Relaxed structures from a DFT study of interstitial H in amorphous In-Ga-Zn oxide (In:Ga:Zn = 3:1:2)

They can include metastable forms and reference structures, such as a clean host or a free molecule. Learned potentials proposed many of the starting structures, and made any amorphous part.

A periodic cell (Ga12HIn36O96Zn24, charge +1), relaxed in r2SCAN:
169
Lattice="12.9662 0 0 0 12.9662 0 0 0 12.9662" pbc="T T T"
Zn 4.521 6.962 0.083
O 6.842 8.641 0.122
Ga 8.926 11.726 0.28
Zn 3.539 12.343 0.339
In 10.534 2.107 0.425
O 8.716 3.051 0.392
Zn 7.298 1.775 0.727
In 12.133 5.361 0.657
O 1.006 4.428 0.848
O 5.96 5.82 0.932
O 4.986 11.172 1.047
O 12.461 12.161 0.98
O 2.04 0.263 1.101
Zn 8.645 4.785 1.147
In 10.975 9.33 1.231
O 7.631 12.866 1.418
Zn 4.919 4.272 1.487
In 0.8 10.624 1.487
O 1.621 8.565 1.737
O 11.856 7.29 1.764
O 4.548 7.931 1.843
O 9.169 8.36 1.822
In 3.567 9.679 1.771
O 6.165 2.831 1.881
O 10.582 4.727 1.928
In 6.845 7.646 1.933
O 9.744 11.169 1.861
O 10.341 1.357 2.456
Ga 1.758 4.23 2.534
O 3.438 5.004 2.615
O 8.167 5.946 2.596
In 5.971 12.012 2.68
In 11.379 12.326 2.805
In 10.099 6.785 2.888
Zn 0.548 7.389 2.873
O 6.934 9.845 2.946
O 12.107 10.192 2.865
O 4.382 0.54 2.969
O 2.35 10.963 2.975
Zn 8.703 0.493 3.142
Zn 10.23 3.243 3.145
In 2.257 0.499 3.179
O 0.568 5.46 3.332
O 1.592 2.589 3.373
In 4.014 6.736 3.642
In 8.929 10.085 3.593
In 5.551 2.081 3.698
O 0.042 0.122 3.919
O 6.117 7.056 3.893
O 6.983 0.499 4.069
O 8.583 3.384 4.208
In 7.134 5.081 4.172
O 9.747 12.071 4.308
Zn 12.959 2.079 4.384
O 10.077 8.518 4.465
Zn 2.042 9.663 4.495
O 5.466 3.921 4.594
O 10.754 5.875 4.636
O 3.815 8.72 4.613
O 5.279 11.222 4.629
O 11.553 3.377 4.661
Ga 12.405 5.038 4.71
O 0.656 8.261 4.664
In 5.997 9.146 4.727
Zn 11.898 9.352 4.665
O 2.472 0.344 5.327
O 3.543 6.194 5.629
O 7.792 10.354 5.58
In 6.859 12.241 5.786
In 9.599 3.945 5.883
O 8.077 5.638 5.946
In 3.688 11.707 5.887
O 11.806 10.74 5.992
O 1.73 10.84 6.043
In 0.286 12.399 5.968
O 0.327 5.623 6.193
In 10.127 7.078 6.211
O 0.237 1.719 6.289
In 4.19 4.352 6.306
Ga 0.616 7.429 6.379
In 10.089 11.877 6.445
O 4.301 2.269 6.627
O 6.174 8.093 6.578
O 8.436 0.156 6.808
In 4.028 7.945 6.805
In 2.229 1.82 6.881
O 11.893 8.028 6.864
O 5.269 12.559 7.122
Ga 7.038 6.512 7.239
O 10.45 5.189 7.262
Zn 7.896 9.444 7.303
O 3.994 10.104 7.332
O 2.219 3.87 7.501
O 5.608 5.203 7.535
O 8.758 7.733 7.546
O 1.945 8.087 7.481
O 11.691 12.895 7.501
O 9.897 2.577 7.58
Zn 11.832 1.889 7.698
Zn 0.451 4.747 7.916
Zn 2.06 10.171 7.986
O 9.645 10.428 7.992
In 11.636 9.677 8.092
Ga 8.663 1.326 8.18
In 5.279 1.391 8.269
O 1.696 0.619 8.521
O 7.142 2.276 8.666
O 0.359 10.643 8.704
Ga 10.398 4.237 8.817
O 12.158 3.55 8.882
O 4.375 7.601 8.893
O 6.927 10.098 8.909
In 5.042 11.067 8.914
O 7.131 6.581 9.134
O 0.503 6.267 9.173
Zn 2.602 3.546 9.355
Zn 9.056 7.162 9.413
In 12.963 12.542 9.38
In 2.382 7.145 9.49
In 5.215 5.609 9.561
O 8.814 0.252 9.703
O 3.986 2.212 9.693
O 3.03 11.294 9.694
O 5.611 12.857 9.799
O 10.487 5.904 9.901
O 11.453 8.569 9.928
O 11.646 1.178 10.017
In 8.863 10.51 10.027
O 3.206 5.264 10.103
In 6.233 8.378 10.127
Zn 2.675 0.332 10.209
O 9.212 3.587 10.154
Ga 12.082 6.859 10.211
O 10.91 11.406 10.294
Ga 7.507 3.007 10.362
O 8.383 8.553 10.587
Ga 10.345 0.14 10.744
O 1.958 8.706 10.792
Zn 7.184 0.021 10.857
O 1.537 3.231 10.921
O 6.201 4.19 10.875
In 12.534 2.842 10.958
O 4.967 9.932 11.009
H 4.746 0.03 11.081
Ga 3.074 10.128 11.126
O 1.033 12.818 11.24
O 5.479 6.856 11.33
Zn 11.582 9.914 11.349
Zn 9.736 4.945 11.515
In 4.824 2.468 11.591
O 6.854 1.758 11.666
O 4.084 0.403 11.76
O 7.699 11.382 11.802
O 12.681 6.597 11.958
Zn 6.811 5.694 12.141
O 11.256 3.996 12.192
In 2.311 4.699 12.166
O 9.81 0.27 12.487
O 8.668 6.129 12.542
Zn 8.667 8.29 12.55
O 9.867 9.955 12.472
O 2.695 6.645 12.649
In 1.154 8.005 12.647
Zn 6.123 10.33 12.599
O 12.483 1.82 12.845
Ga 0.553 0.341 12.947
O 3.893 3.607 12.936
O 12.681 9.536 12.876
O 2.62 10.504 12.914

A periodic cell (Ga12HIn36O96Zn24, charge +1), relaxed in HSE06:
169
Lattice="12.9662 0 0 0 12.9662 0 0 0 12.9662" pbc="T T T"
Zn 4.534 6.981 0.071
O 6.893 8.6 0.148
In 10.556 2.159 0.444
O 8.736 3.086 0.387
Ga 8.779 12.025 0.393
Zn 3.56 12.344 0.354
Zn 7.267 1.893 0.724
In 12.128 5.378 0.652
O 1.005 4.47 0.859
O 5.951 5.828 0.935
O 12.531 12.18 1.005
O 2.091 0.334 1.097
O 5.014 11.174 1.067
Zn 8.682 4.808 1.159
In 10.926 9.286 1.186
O 7.575 0.037 1.491
Zn 4.879 4.295 1.49
In 0.77 10.578 1.504
O 1.623 8.544 1.73
In 3.561 9.687 1.748
O 9.736 11.189 1.709
O 11.808 7.28 1.78
O 4.552 7.956 1.843
O 6.139 2.88 1.918
O 10.603 4.72 1.929
In 6.862 7.638 1.944
O 9.132 8.435 2.048
O 10.335 1.361 2.459
Ga 1.743 4.256 2.547
O 3.419 5.035 2.633
O 8.182 5.943 2.611
In 5.942 12.009 2.734
O 12.034 10.18 2.826
In 11.361 12.317 2.755
Zn 0.526 7.395 2.868
O 2.335 10.944 2.947
O 4.385 0.547 2.991
In 10.09 6.81 2.953
O 6.915 9.948 2.982
In 2.258 0.528 3.167
Zn 8.701 0.56 3.243
Zn 10.251 3.254 3.169
O 1.585 2.604 3.365
O 0.552 5.471 3.35
In 4.031 6.76 3.642
In 8.939 10.063 3.564
In 5.551 2.079 3.707
O 0.015 0.114 3.905
O 6.129 7.076 3.877
O 6.963 0.506 4.122
O 8.589 3.371 4.208
In 7.121 5.063 4.151
O 9.742 12.027 4.258
Zn 12.955 2.069 4.373
Zn 2.06 9.675 4.5
O 5.462 3.911 4.597
O 10.092 8.534 4.558
O 3.828 8.725 4.624
O 11.562 3.38 4.679
Ga 12.395 5.041 4.723
O 10.734 5.865 4.665
O 0.658 8.28 4.658
In 6 9.17 4.733
Zn 11.895 9.367 4.652
O 5.259 11.235 4.675
O 2.479 0.357 5.304
O 3.553 6.2 5.616
O 7.785 10.359 5.6
In 6.854 12.227 5.816
In 9.561 3.974 5.886
O 8.022 5.587 5.935
In 3.679 11.735 5.915
In 0.275 12.406 5.942
O 11.814 10.757 5.983
O 1.732 10.868 6.045
O 0.311 5.636 6.201
In 10.169 7.103 6.237
O 0.244 1.693 6.277
In 4.176 4.355 6.294
Ga 0.63 7.437 6.365
In 10.089 11.849 6.436
O 4.285 2.282 6.644
O 6.148 8.083 6.556
O 8.46 0.137 6.796
In 4.021 7.957 6.794
In 2.227 1.817 6.87
O 11.924 8.041 6.87
O 5.267 12.578 7.134
Ga 7.003 6.497 7.202
O 10.409 5.197 7.271
Zn 7.925 9.45 7.319
O 3.989 10.124 7.345
O 9.881 2.58 7.55
O 2.206 3.85 7.5
O 5.567 5.197 7.529
O 8.732 7.709 7.506
O 1.952 8.088 7.478
O 11.688 12.89 7.492
Zn 11.81 1.885 7.653
Zn 0.453 4.741 7.92
Zn 2.061 10.187 7.997
O 9.679 10.418 8.008
In 11.668 9.693 8.072
Ga 8.664 1.323 8.16
In 5.267 1.4 8.272
O 1.738 0.605 8.501
O 7.133 2.261 8.642
O 0.355 10.683 8.721
Ga 10.396 4.222 8.806
O 12.141 3.522 8.873
O 4.372 7.606 8.875
O 6.93 10.127 8.906
In 5.054 11.083 8.911
O 7.105 6.548 9.087
O 0.528 6.238 9.193
Zn 2.61 3.552 9.36
Zn 9.025 7.101 9.357
In 0.044 12.586 9.366
In 5.213 5.598 9.549
In 2.389 7.14 9.485
O 8.823 0.309 9.709
O 3.974 2.193 9.702
O 3.064 11.288 9.717
O 11.528 8.539 9.844
O 5.621 12.861 9.801
O 10.486 5.891 9.899
O 11.662 1.134 10.041
In 6.189 8.365 10.049
O 9.194 3.577 10.123
O 3.219 5.27 10.089
In 8.9 10.428 10.077
Zn 2.709 0.323 10.213
Ga 12.09 6.833 10.201
Ga 7.499 2.982 10.339
O 10.808 11.353 10.416
O 8.299 8.505 10.486
Zn 7.206 0 10.836
Ga 10.334 0.124 10.757
O 6.19 4.163 10.845
O 2.007 8.694 10.793
O 1.505 3.288 10.912
In 12.534 2.816 10.959
O 5.008 9.917 11.025
H 4.771 0.034 11.103
Ga 3.12 10.115 11.137
O 1.055 12.875 11.235
O 5.489 6.857 11.304
Zn 11.629 9.795 11.323
Zn 9.738 4.898 11.495
In 4.822 2.464 11.582
O 6.849 1.755 11.661
O 4.12 0.407 11.777
O 7.774 11.396 11.881
O 12.679 6.611 11.961
Zn 6.762 5.648 12.138
O 11.275 3.994 12.188
In 2.307 4.705 12.172
Zn 8.631 8.104 12.414
O 9.995 9.434 12.351
O 9.785 0.381 12.485
O 8.635 6.061 12.513
O 2.704 6.643 12.637
In 1.172 8.003 12.635
Zn 6.169 10.285 12.63
O 12.487 1.82 12.85
O 3.901 3.619 12.907
O 12.734 9.54 12.885
O 2.657 10.509 12.91
Ga 0.594 0.362 12.959

A periodic cell (Ga12HIn36O96Zn24, charge +1), relaxed in r2SCAN:
169
Lattice="12.9662 0 0 0 12.9662 0 0 0 12.9662" pbc="T T T"
Zn 4.511 6.967 0.093
O 6.835 8.655 0.118
Zn 3.535 12.388 0.231
Ga 8.925 11.724 0.282
In 10.528 2.116 0.423
O 8.71 3.062 0.393
Zn 7.284 1.797 0.736
In 12.135 5.362 0.652
O 0.999 4.408 0.838
O 5.958 5.839 0.946
O 4.973 11.217 1.027
O 12.393 12.143 0.98
O 1.985 0.156 1.103
Zn 8.645 4.799 1.146
In 10.98 9.349 1.227
O 7.625 12.881 1.421
Zn 4.922 4.279 1.488
In 0.803 10.657 1.491
O 1.619 8.593 1.745
O 11.862 7.296 1.754
O 4.543 7.957 1.846
O 9.175 8.357 1.785
In 3.568 9.711 1.752
O 6.158 2.838 1.905
O 10.583 4.731 1.922
In 6.838 7.66 1.933
O 9.726 11.164 1.869
O 10.331 1.365 2.455
Ga 1.755 4.226 2.524
O 3.433 5.004 2.617
O 8.17 5.959 2.598
In 5.953 12.043 2.67
In 11.356 12.33 2.818
In 10.103 6.795 2.876
Zn 0.551 7.395 2.864
O 6.924 9.848 2.944
O 12.104 10.199 2.871
O 4.363 0.559 2.979
O 2.354 10.971 2.991
Zn 8.684 0.521 3.144
Zn 10.234 3.251 3.145
In 2.246 0.48 3.171
O 0.564 5.459 3.318
O 1.591 2.577 3.357
In 4.011 6.745 3.633
In 8.915 10.095 3.596
In 5.521 2.1 3.723
O 0.033 0.125 3.916
O 6.113 7.065 3.894
O 6.965 0.518 4.077
O 8.585 3.39 4.208
In 7.138 5.093 4.17
O 9.725 12.086 4.31
Zn 0.004 2.082 4.392
O 10.058 8.518 4.452
Zn 2.041 9.654 4.487
O 5.464 3.95 4.597
O 10.753 5.88 4.627
O 3.817 8.723 4.619
O 5.281 11.24 4.63
O 11.559 3.377 4.663
Ga 12.404 5.043 4.7
O 0.649 8.257 4.66
In 5.99 9.152 4.727
Zn 11.887 9.341 4.658
O 2.454 0.334 5.339
O 3.527 6.2 5.62
O 7.786 10.359 5.586
In 6.854 12.248 5.786
In 9.6 3.94 5.884
In 3.68 11.706 5.878
O 8.073 5.64 5.955
O 11.785 10.736 5.98
O 1.722 10.831 6.037
In 0.271 12.382 5.951
O 0.329 5.619 6.185
In 10.108 7.071 6.205
O 0.24 1.706 6.3
In 4.171 4.36 6.299
Ga 0.607 7.426 6.373
In 10.074 11.87 6.444
O 4.288 2.259 6.536
O 6.175 8.094 6.58
O 8.429 0.156 6.815
In 4.028 7.936 6.799
O 11.88 8.024 6.847
In 2.226 1.803 6.903
Ga 7.023 6.508 7.246
O 5.275 12.562 7.162
O 10.448 5.185 7.262
Zn 7.89 9.44 7.308
O 3.999 10.098 7.297
O 2.221 3.861 7.496
O 5.588 5.201 7.542
O 1.94 8.09 7.47
O 11.682 12.894 7.492
O 9.903 2.571 7.58
O 8.755 7.732 7.555
Zn 11.831 1.893 7.698
Zn 0.452 4.746 7.91
Zn 2.051 10.156 7.967
O 9.639 10.425 7.998
In 11.626 9.664 8.085
Ga 8.681 1.319 8.191
In 5.289 1.454 8.196
O 1.712 0.67 8.611
O 7.158 2.256 8.672
O 0.347 10.65 8.668
Ga 10.398 4.238 8.822
O 12.162 3.555 8.884
O 4.369 7.603 8.888
O 6.923 10.109 8.914
In 5.029 11.027 8.892
O 7.116 6.577 9.138
O 0.485 6.277 9.151
Zn 2.607 3.547 9.357
Zn 9.043 7.152 9.42
In 12.924 12.537 9.359
In 2.368 7.149 9.474
O 4.197 2.468 9.601
In 5.197 5.581 9.579
O 8.809 0.226 9.706
O 3.023 11.238 9.659
O 5.602 12.857 9.824
O 10.483 5.904 9.904
O 11.458 8.577 9.932
O 11.63 1.193 10.009
In 8.871 10.507 10.039
O 9.204 3.581 10.149
O 3.172 5.288 10.115
In 6.231 8.366 10.134
Ga 12.078 6.863 10.21
Zn 2.6 0.218 10.294
O 10.918 11.416 10.288
Ga 7.486 3.027 10.364
H 4.931 0.037 10.609
O 8.379 8.551 10.593
Ga 10.347 0.144 10.751
O 1.949 8.688 10.796
Zn 7.226 0.05 10.913
O 1.564 3.195 10.928
O 6.226 4.224 10.909
In 12.548 2.845 10.955
O 4.971 9.935 10.993
Ga 3.078 10.098 11.118
O 5.457 6.86 11.337
Zn 11.602 9.932 11.348
O 0.935 12.697 11.256
Zn 9.726 4.937 11.516
In 4.777 2.427 11.597
O 3.998 0.446 11.651
O 6.839 1.769 11.67
O 7.69 11.382 11.805
O 12.688 6.595 11.952
O 11.258 3.993 12.185
In 2.312 4.703 12.163
Zn 6.807 5.706 12.152
O 9.791 0.279 12.484
O 8.671 6.136 12.542
O 9.868 9.983 12.461
Zn 8.669 8.299 12.562
Zn 6.109 10.343 12.6
O 2.679 6.64 12.704
In 1.15 8.01 12.661
O 12.474 1.808 12.832
Ga 0.499 0.302 12.946
O 3.905 3.63 12.932
O 12.687 9.546 12.88
O 2.63 10.499 12.894

A periodic cell (Ga12HIn36O96Zn24, charge +1), relaxed in HSE06:
169
Lattice="12.9662 0 0 0 12.9662 0 0 0 12.9662" pbc="T T T"
Zn 4.526 6.989 0.077
O 6.895 8.618 0.144
Zn 3.562 12.397 0.248
In 10.551 2.171 0.443
O 8.729 3.099 0.379
Ga 8.769 12.037 0.406
In 12.13 5.378 0.65
Zn 7.253 1.916 0.727
O 1 4.453 0.85
O 5.949 5.847 0.949
O 5.005 11.218 1.045
O 12.486 12.168 1.016
O 2.057 0.279 1.094
Zn 8.687 4.819 1.161
In 10.918 9.304 1.171
O 7.567 0.054 1.497
Zn 4.882 4.302 1.487
In 0.762 10.591 1.515
O 1.621 8.563 1.738
In 3.562 9.725 1.727
O 9.721 11.189 1.712
O 11.804 7.285 1.771
O 4.547 7.987 1.837
O 6.134 2.886 1.939
O 10.606 4.713 1.925
In 6.856 7.653 1.939
O 9.131 8.445 2.032
O 10.323 1.367 2.458
Ga 1.741 4.253 2.539
O 3.414 5.039 2.63
O 8.187 5.955 2.612
In 5.927 12.034 2.728
O 12.019 10.18 2.83
In 11.34 12.32 2.769
In 10.091 6.824 2.949
Zn 0.523 7.399 2.86
O 4.369 0.562 3.009
O 6.903 9.963 2.983
O 2.331 10.956 2.955
In 2.248 0.513 3.159
Zn 10.257 3.257 3.173
Zn 8.684 0.586 3.252
O 0.545 5.47 3.337
O 1.583 2.597 3.358
In 4.027 6.774 3.625
In 8.928 10.069 3.558
In 5.524 2.097 3.731
O 0.002 0.116 3.908
O 6.126 7.088 3.871
O 6.947 0.523 4.134
In 7.122 5.074 4.146
O 8.59 3.373 4.209
O 9.722 12.035 4.261
Zn -0.001 2.071 4.386
Zn 2.058 9.668 4.491
O 5.459 3.939 4.597
O 10.073 8.531 4.552
O 3.828 8.73 4.622
Zn 11.882 9.357 4.647
O 11.567 3.378 4.684
Ga 12.392 5.043 4.716
O 10.731 5.866 4.659
O 0.65 8.278 4.652
In 5.994 9.176 4.735
O 5.259 11.252 4.681
O 2.455 0.346 5.317
O 3.534 6.209 5.598
O 7.78 10.362 5.611
In 6.849 12.23 5.818
In 9.557 3.97 5.889
O 8.013 5.585 5.941
In 3.67 11.736 5.906
In 0.26 12.39 5.931
O 11.794 10.751 5.974
O 1.723 10.859 6.039
O 0.314 5.633 6.192
In 10.15 7.097 6.233
O 0.244 1.679 6.294
In 4.149 4.365 6.28
Ga 0.622 7.435 6.357
In 10.072 11.838 6.44
O 4.267 2.274 6.547
O 6.141 8.078 6.554
O 8.453 0.136 6.803
In 4.017 7.946 6.786
In 2.219 1.802 6.895
O 11.912 8.035 6.857
Ga 6.982 6.49 7.204
O 5.271 12.585 7.175
O 10.402 5.195 7.272
Zn 7.923 9.452 7.332
O 3.993 10.119 7.306
O 2.206 3.844 7.492
O 5.538 5.193 7.532
O 8.724 7.708 7.51
O 1.944 8.09 7.47
O 11.675 12.887 7.488
O 9.886 2.576 7.551
Zn 11.807 1.887 7.66
Zn 0.452 4.743 7.914
Zn 2.053 10.172 7.98
O 9.676 10.415 8.025
In 11.661 9.681 8.066
Ga 8.681 1.316 8.171
In 5.277 1.471 8.189
O 1.747 0.653 8.591
O 7.147 2.241 8.648
O 0.346 10.689 8.686
Ga 10.394 4.224 8.812
O 12.143 3.532 8.874
O 4.364 7.61 8.869
O 6.923 10.134 8.912
In 5.043 11.039 8.886
O 7.088 6.538 9.085
O 0.514 6.245 9.18
Zn 2.616 3.557 9.358
Zn 9.008 7.086 9.355
In -0.001 12.579 9.352
In 2.378 7.144 9.474
O 4.169 2.424 9.608
In 5.199 5.568 9.567
O 8.824 0.286 9.711
O 3.059 11.228 9.678
O 11.535 8.548 9.85
O 5.616 12.852 9.829
O 10.479 5.894 9.901
O 11.645 1.158 10.028
In 6.183 8.352 10.049
O 9.187 3.572 10.121
O 3.191 5.293 10.102
In 8.93 10.412 10.111
Ga 12.084 6.836 10.203
Zn 2.634 0.205 10.297
Ga 7.479 2.997 10.344
O 10.837 11.372 10.411
O 8.291 8.496 10.483
H 4.956 0.033 10.614
Ga 10.339 0.134 10.767
O 1.996 8.679 10.8
Zn 7.249 0.021 10.882
O 1.532 3.253 10.916
O 6.217 4.195 10.879
In 12.545 2.822 10.955
O 5.01 9.918 11.013
Ga 3.123 10.087 11.132
O 5.473 6.859 11.31
Zn 11.659 9.815 11.32
O 0.958 12.758 11.253
Zn 9.726 4.893 11.498
In 4.776 2.411 11.585
O 4.034 0.439 11.656
O 6.837 1.756 11.662
O 7.776 11.397 11.888
O 12.679 6.611 11.959
O 11.276 3.995 12.181
In 2.314 4.704 12.169
Zn 6.763 5.66 12.15
O 9.992 9.461 12.322
Zn 8.634 8.113 12.416
O 9.769 0.391 12.486
O 8.644 6.074 12.52
In 1.169 8.002 12.648
Zn 6.157 10.298 12.628
O 2.692 6.637 12.678
O 12.476 1.808 12.836
O 3.917 3.635 12.9
O 12.733 9.543 12.894
O 2.661 10.514 12.891
Ga 0.554 0.333 12.963

A periodic cell (Ga12HIn36O96Zn24, charge -1), relaxed in r2SCAN:
169
Lattice="12.9662 0 0 0 12.9662 0 0 0 12.9662" pbc="T T T"
Ga 0.748 0.478 0.061
Zn 4.504 6.974 0.068
O 6.927 8.623 0.128
Ga 8.932 11.92 0.053
In 10.579 2.101 0.401
O 8.758 2.999 0.684
In 12.102 5.385 0.657
Zn 7.287 1.792 0.753
O 0.978 4.463 0.886
Zn 3.963 0.073 0.964
O 5.914 5.822 0.953
In 10.83 9.201 1.127
O 4.927 11.17 1.065
O 12.671 12.27 1.072
O 2.148 0.568 1.232
Zn 8.674 4.806 1.155
O 7.664 12.898 1.402
In 0.696 10.514 1.495
O 9.783 11.08 1.513
Zn 4.825 4.311 1.552
In 3.505 9.707 1.679
O 5.988 2.774 1.794
O 11.77 7.272 1.786
O 4.539 7.973 1.814
O 1.537 8.488 1.808
In 6.854 7.627 1.932
O 10.575 4.754 1.963
O 9.074 8.395 2.07
O 10.379 1.289 2.445
Ga 1.657 4.19 2.596
O 8.142 5.925 2.61
O 3.341 5 2.659
In 6.058 11.889 2.684
O 11.971 10.159 2.83
In 11.398 12.304 2.779
O 4.398 0.437 2.87
Zn 0.464 7.31 2.896
O 2.277 10.956 2.887
In 10.072 6.757 2.984
O 6.909 9.872 2.951
Zn 8.699 0.478 3.082
Zn 10.131 3.201 3.085
In 2.029 0.506 3.275
O 0.459 5.411 3.358
O 1.415 2.606 3.506
In 8.954 10.015 3.528
In 5.546 2.01 3.648
In 3.991 6.749 3.598
O 6.098 7.055 3.875
O 6.973 0.451 4.045
O 12.953 0.089 4.137
O 9.69 11.962 4.128
O 8.509 3.344 4.204
In 7.106 5.055 4.183
Zn 2.025 9.559 4.33
O 5.44 3.853 4.55
O 11.388 3.302 4.639
O 10.066 8.466 4.561
O 3.806 8.679 4.602
Zn 11.864 9.319 4.643
O 5.251 11.193 4.645
Zn 12.804 1.98 4.705
Ga 12.339 4.906 4.742
O 10.732 5.823 4.69
O 0.585 8.215 4.677
In 5.988 9.137 4.725
O 2.624 0.5 5.246
O 3.597 6.142 5.582
O 7.808 10.363 5.57
O 1.78 10.804 5.777
In 6.798 12.22 5.798
In 9.56 3.846 5.905
O 8.053 5.611 5.939
In 3.639 11.761 5.856
O 11.669 10.625 6.019
O 0.289 5.551 6.179
In 4.234 4.326 6.314
In 10.16 7.046 6.266
In 9.996 11.848 6.318
In 0.248 12.164 6.28
Ga 0.529 7.344 6.383
O 0.23 2.532 6.544
O 6.17 8.085 6.562
O 4.337 2.259 6.687
O 8.377 0.15 6.751
In 2.2 1.912 6.785
In 4.046 7.867 6.759
O 11.49 0.201 6.915
O 11.887 7.987 7.003
O 5.206 12.535 7.116
Ga 7.072 6.523 7.237
O 10.37 5.153 7.27
Zn 7.941 9.479 7.303
O 3.903 10.071 7.311
O 1.958 7.95 7.385
O 5.647 5.2 7.527
O 8.741 7.747 7.537
O 2.391 3.932 7.581
Zn 1.982 9.929 7.639
O 9.831 2.568 7.659
O 1.525 0.245 7.835
Zn 0.45 4.528 7.816
Zn 11.857 1.826 7.883
O 9.607 10.502 8.066
Ga 8.743 1.166 8.231
In 11.592 9.74 8.156
O 0.419 10.767 8.182
In 5.253 1.366 8.316
O 7.181 2.086 8.731
Ga 10.343 4.225 8.826
O 6.787 10.137 8.809
O 4.354 7.587 8.858
In 4.878 11.052 8.876
O 12.09 3.624 8.991
O 0.492 6.188 9.098
O 7.132 6.607 9.131
Zn 2.649 3.533 9.431
In 2.346 7.075 9.438
Zn 9.068 7.286 9.429
In 5.227 5.62 9.54
In 0.674 12.396 9.576
O 9.109 12.939 9.593
O 3.946 2.119 9.845
O 2.883 11.415 9.847
O 5.375 12.817 9.773
O 11.895 1.094 9.877
O 10.445 5.958 9.906
O 11.487 8.546 9.913
In 8.51 10.801 9.985
O 3.249 5.273 10.129
In 6.175 8.386 10.06
O 9.198 3.602 10.193
Ga 12.111 6.82 10.165
O 11.884 11.492 10.201
Ga 7.541 2.921 10.351
O 8.272 8.69 10.524
O 1.845 8.712 10.609
Zn 3.351 0.246 10.723
Ga 10.662 12.825 10.669
O 6.221 4.166 10.804
In 12.512 2.8 10.938
O 1.474 3.363 10.919
O 4.879 9.893 10.974
Ga 3.001 10.065 11.113
O 5.485 6.866 11.325
Zn 11.531 9.94 11.276
O 1.481 0.181 11.365
Zn 6.3 12.949 11.439
Zn 9.757 4.968 11.497
O 9.852 10.928 11.601
O 6.927 1.819 11.718
In 4.885 2.63 11.701
O 12.75 6.569 11.928
O 7.379 11.485 11.906
Zn 6.72 5.61 12.148
O 4.562 0.606 12.247
O 11.231 3.986 12.221
In 2.21 4.811 12.168
O 9.902 0.445 12.309
Zn 8.621 8.107 12.365
O 8.568 6.027 12.519
H 10.229 8.294 12.505
O 2.683 6.753 12.587
In 1.147 8.109 12.595
Zn 6.034 10.246 12.65
O 12.543 1.839 12.837
O 3.858 3.82 12.915
O 12.55 9.535 12.878
O 2.418 10.142 12.868
